Relaxed surfaces of VBO4 (I-4)

Miller indices refer to the conventional cell with roughly a = 4.5 Å, c = 7.0 Å. A slab's termination, or an adsorbate's site, needn't be the most stable one. Unless it was free, the lattice is the bulk crystal's, which may come from another functional.

A (100) slab (5 B, 20 O and 5 V atoms), relaxed in r2SCAN+rVV10:
30
Lattice="4.6953 0 0 0 7.2113 0 0 0 26.5259" pbc="T T F"
O 0.501 6.382 7.34
O 3.066 0.833 7.951
V 4.554 0.014 8.494
B 2.306 1.548 8.824
O 0.995 1.277 9.047
O 2.892 2.57 9.556
O 4.173 6.241 9.88
O 1.206 4.654 10.357
V 2.406 3.591 10.888
B 0.057 5.419 10.877
O 3.769 4.452 11.407
O 0.554 6.239 11.995
O 1.813 2.663 12.182
O 3.41 0.993 12.712
V 0 0.008 13.263
B 2.348 1.82 13.263
O 1.285 0.993 13.813
O 2.882 2.663 14.343
O 4.142 6.239 14.531
O 0.926 4.452 15.119
V 2.289 3.591 15.638
B 4.638 5.419 15.649
O 3.489 4.654 16.169
O 0.523 6.241 16.646
O 1.803 2.57 16.97
O 3.701 1.277 17.478
B 2.389 1.548 17.702
V 0.141 0.014 18.032
O 1.629 0.833 18.575
O 4.194 6.382 19.186

A (112) slab (5 B, 20 O and 5 V atoms), relaxed in r2SCAN+rVV10 with the first 12 atoms held:
30
Lattice="4.9014 0 0 0 6.6402 0 0 0 26.9787" pbc="T T F"
O 2.694 2.015 12.165
O 0.231 6.124 12.372
O 4.651 3.836 12.894
O 1.995 4.625 12.924
V 3.056 3.32 13.199
B 0.605 4.98 13.199
O 0.445 5.335 14.607
O 2.883 2.804 14.814
O 2.402 0.516 15.336
O 4.648 1.305 15.366
V 0.807 0 15.642
B 3.258 1.66 15.642
O 2.302 2.171 7.374
O 4.404 3.84 7.895
O 1.652 4.772 8.178
V 2.733 3.362 8.302
B 0.35 4.672 8.547
O 4.816 5.389 9.658
O 2.588 2.857 9.961
O 1.982 0.549 10.448
O 4.26 1.309 10.516
B 2.856 1.705 10.749
V 0.404 0.012 10.754
O 3.129 1.969 17.04
O 0.545 6.046 17.247
O 2.352 4.613 17.651
B 1.016 4.823 17.741
V 3.392 3.263 18.171
O 0.163 3.897 18.217
O 2.964 2.763 19.592

A (100) slab (8 B, 32 O and 8 V atoms), relaxed in r2SCAN+rVV10 with the first 16 atoms held:
48
Lattice="4.6953 0 0 0 7.2113 0 0 0 33.5689" pbc="T T F"
O 1.288 0.967 13.821
O 2.906 2.639 14.323
O 4.137 6.245 14.551
O 1.06 4.572 15.053
V 2.348 3.606 15.611
B 0 5.409 15.611
O 3.635 4.572 16.169
O 0.558 6.245 16.671
O 1.79 2.639 16.898
O 3.408 0.967 17.4
V 0 0 17.958
B 2.348 1.803 17.958
O 1.288 0.967 18.516
O 2.906 2.639 19.018
O 4.137 6.245 19.246
O 1.06 4.572 19.748
O 0.505 6.348 7.361
O 3.072 0.804 7.967
V 4.558 7.195 8.513
B 2.311 1.519 8.839
O 1.002 1.242 9.069
O 2.894 2.55 9.561
O 4.167 6.214 9.899
O 1.2 4.625 10.366
V 2.403 3.564 10.896
B 0.053 5.388 10.891
O 3.765 4.424 11.425
O 0.558 6.204 12.01
O 1.807 2.628 12.181
O 3.408 0.958 12.701
B 2.354 1.793 13.267
V 0.003 7.203 13.262
V 2.344 3.597 20.307
B 4.689 5.399 20.302
O 3.635 4.564 20.868
O 0.541 6.233 21.388
O 1.789 2.599 21.559
O 3.278 0.818 22.144
B 2.294 1.782 22.677
V 4.64 7.17 22.672
O 1.148 1.019 23.203
O 2.876 2.608 23.67
O 4.149 6.156 24.007
O 1.346 4.848 24.5
B 0.037 5.125 24.73
V 2.485 3.589 25.056
O 3.971 4.41 25.602
O 1.842 2.742 26.207
